Relaxed surfaces of FeCo3Ni3 (R3)

Miller indices refer to the conventional cell with roughly a = 6.6 Å, c = 6.1 Å. A slab's termination, or an adsorbate's site, needn't be the most stable one. Unless it was free, the lattice is the bulk crystal's, which may come from another functional.

A (0001) slab (15 Co, 5 Fe and 15 Ni atoms, net moment 52.7 μB), relaxed in r2SCAN with the first 7 atoms held:
35
Lattice="6.5586 0 0 3.2793 5.6799 0 0 0 22.2794" pbc="T T F"
Ni 1.416 0.262 11.133
Ni 5.624 1.095 11.133
Fe 3.279 1.893 11.115
Ni 2.799 4.323 11.133
Co 7.48 2.696 11.165
Co 5.154 3.534 11.165
Co 7.043 5.129 11.165
Fe 0 0 7.077
Ni 6.085 2.457 7.094
Ni 7.947 4.041 7.094
Ni 5.644 4.862 7.094
Co 4.201 0.797 7.188
Co 1.869 1.643 7.188
Co 3.768 3.24 7.188
Ni 2.798 0.521 9.102
Co 7.043 1.336 9.126
Ni 4.709 2.162 9.102
Ni 2.332 2.997 9.102
Fe 6.559 3.787 9.097
Co 4.195 4.592 9.126
Co 8.438 5.431 9.126
Fe 0 0 13.141
Co 4.193 0.799 13.198
Co 1.875 1.649 13.198
Ni 6.064 2.434 13.17
Co 3.77 3.232 13.198
Ni 7.978 4.035 13.17
Ni 5.634 4.892 13.17
Co 7.051 1.324 15.128
Co 4.18 4.592 15.128
Co 8.445 5.444 15.128
Ni 2.809 0.563 15.185
Ni 4.666 2.151 15.185
Ni 2.363 2.966 15.185
Fe 6.559 3.787 15.151

A (0001) slab with F added as an adsorbate (15 Co, 1 F, 5 Fe and 15 Ni atoms, net moment 53.2 μB), relaxed in r2SCAN with the first 21 atoms held:
36
Lattice="6.5586 0 0 3.2793 5.6799 0 0 0 22.2794" pbc="T T F"
Ni 2.809 0.563 5.845
Ni 4.666 2.151 5.845
Ni 2.363 2.966 5.845
Co 7.051 1.324 5.901
Fe 6.559 3.787 5.878
Co 4.18 4.592 5.901
Co 8.445 5.444 5.901
Co 4.193 0.799 7.832
Co 1.875 1.649 7.832
Co 3.77 3.232 7.832
Fe 0 0 7.888
Ni 6.064 2.434 7.859
Ni 7.978 4.035 7.859
Ni 5.634 4.892 7.859
Ni 1.416 0.262 9.896
Ni 5.624 1.095 9.896
Fe 3.279 1.893 9.915
Co 7.48 2.696 9.865
Co 5.154 3.534 9.865
Ni 2.799 4.323 9.896
Co 7.043 5.129 9.865
Ni 2.805 0.522 11.898
Co 7.028 1.322 11.904
Ni 4.695 2.182 11.921
Ni 2.358 2.988 11.927
Fe 6.57 3.783 11.912
Co 4.188 4.599 11.932
Co 8.453 5.432 11.911
Co 4.186 0.827 13.812
Co 1.836 1.615 13.801
Ni 6.086 2.461 13.903
Co 3.758 3.215 13.933
Ni 7.922 4.035 13.888
Ni 5.669 4.875 13.883
Fe 6.558 0.038 14.079
F 3.121 4.355 15.468

A (0001) slab with F added as an adsorbate (15 Co, 1 F, 5 Fe and 15 Ni atoms, net moment 53.3 μB), relaxed in r2SCAN with the first 21 atoms held:
36
Lattice="6.5586 0 0 3.2793 5.6799 0 0 0 22.2794" pbc="T T F"
Fe 0 0 5.827
Ni 6.085 2.457 5.844
Ni 7.947 4.041 5.844
Ni 5.644 4.862 5.844
Co 4.201 0.797 5.938
Co 1.869 1.643 5.938
Co 3.768 3.24 5.938
Fe 6.559 3.787 7.847
Ni 2.798 0.521 7.852
Co 7.043 1.336 7.876
Ni 4.709 2.162 7.852
Ni 2.332 2.997 7.852
Co 4.195 4.592 7.876
Co 8.438 5.431 7.876
Ni 1.416 0.262 9.883
Ni 5.624 1.095 9.883
Fe 3.279 1.893 9.865
Co 7.48 2.696 9.915
Co 5.154 3.534 9.915
Ni 2.799 4.323 9.883
Co 7.043 5.129 9.915
Co 4.203 0.819 11.941
Co 1.887 1.653 11.917
Ni 6.068 2.446 11.931
Ni 7.969 4.036 11.918
Ni 5.628 4.882 11.943
Fe 3.284 5.674 11.866
Co 3.775 3.249 11.967
Co 7.083 1.287 13.823
Co 8.455 5.439 13.845
Ni 2.835 0.594 13.894
Ni 2.328 2.947 13.908
Ni 4.692 2.104 13.967
Fe 6.622 3.807 13.972
Co 4.148 4.6 13.967
F 5.222 3.578 15.37

A (0001) slab with F added as an adsorbate (15 Co, 1 F, 5 Fe and 15 Ni atoms, net moment 53.2 μB), relaxed in r2SCAN with the first 21 atoms held:
36
Lattice="6.5586 0 0 3.2793 5.6799 0 0 0 22.2794" pbc="T T F"
Ni 2.809 0.563 5.845
Ni 4.666 2.151 5.845
Ni 2.363 2.966 5.845
Co 7.051 1.324 5.901
Fe 6.559 3.787 5.878
Co 4.18 4.592 5.901
Co 8.445 5.444 5.901
Co 4.193 0.799 7.832
Co 1.875 1.649 7.832
Co 3.77 3.232 7.832
Fe 0 0 7.888
Ni 6.064 2.434 7.859
Ni 7.978 4.035 7.859
Ni 5.634 4.892 7.859
Ni 1.416 0.262 9.896
Ni 5.624 1.095 9.896
Fe 3.279 1.893 9.915
Co 7.48 2.696 9.865
Co 5.154 3.534 9.865
Ni 2.799 4.323 9.896
Co 7.043 5.129 9.865
Ni 2.808 0.535 11.945
Co 7.046 1.337 11.894
Ni 4.691 2.164 11.945
Ni 2.339 2.981 11.945
Fe 6.559 3.787 11.902
Co 4.193 4.589 11.894
Co 8.436 5.434 11.894
Fe 0 0 13.9
Co 4.261 0.769 13.9
Co 1.815 1.606 13.9
Ni 6.122 2.468 13.895
Co 3.762 3.305 13.9
Ni 7.919 4.068 13.895
Ni 5.635 4.824 13.895
F 3.279 1.893 15.289
